Relaxed surfaces of SmZnSb2 (C2221)

Miller indices refer to the conventional cell with roughly a = 4.3 Å, b = 22.2 Å, c = 4.3 Å. A slab's termination, or an adsorbate's site, needn't be the most stable one. Unless it was free, the lattice is the bulk crystal's, which may come from another functional.

A (131) slab (16 Sb, 8 Sm and 8 Zn atoms), relaxed in r2SCAN with the first 16 atoms held:
32
Lattice="6.0545 0 0 -1.5232 12.2403 0 0 0 25.2424" pbc="T T F"
Sm 0.752 8.46 10.541
Sb 3.779 9.448 10.936
Sb 2.269 5.563 11.014
Sb 5.296 5.554 11.01
Sb 3.786 1.669 11.088
Sm 0.758 2.657 11.483
Zn -0.574 11.468 11.54
Zn 2.078 11.328 11.89
Sm 3.786 7.337 13.352
Sb 0.758 8.325 13.747
Sb 2.275 4.431 13.822
Sb 5.302 4.44 13.825
Sb 0.765 0.546 13.899
Sm 3.792 1.534 14.294
Zn 2.46 10.345 14.351
Zn -0.943 10.205 14.701
Sb 0.893 10.357 7.798
Sm 3.877 9.305 7.885
Sb -0.659 6.541 8.073
Sb 2.247 6.563 8.148
Sb 0.711 2.636 8.299
Sm 3.766 3.72 8.763
Zn 1.335 0.24 9.095
Zn 2.385 11.791 9.445
Sm 0.601 6.146 16.117
Sb 2.259 3.342 16.672
Sb 3.482 7.094 16.694
Zn 1.654 9.186 16.682
Sb 5.271 3.283 16.754
Sb 2.367 11.724 16.823
Sm 0.843 0.427 16.874
Zn -0.884 9.042 16.852
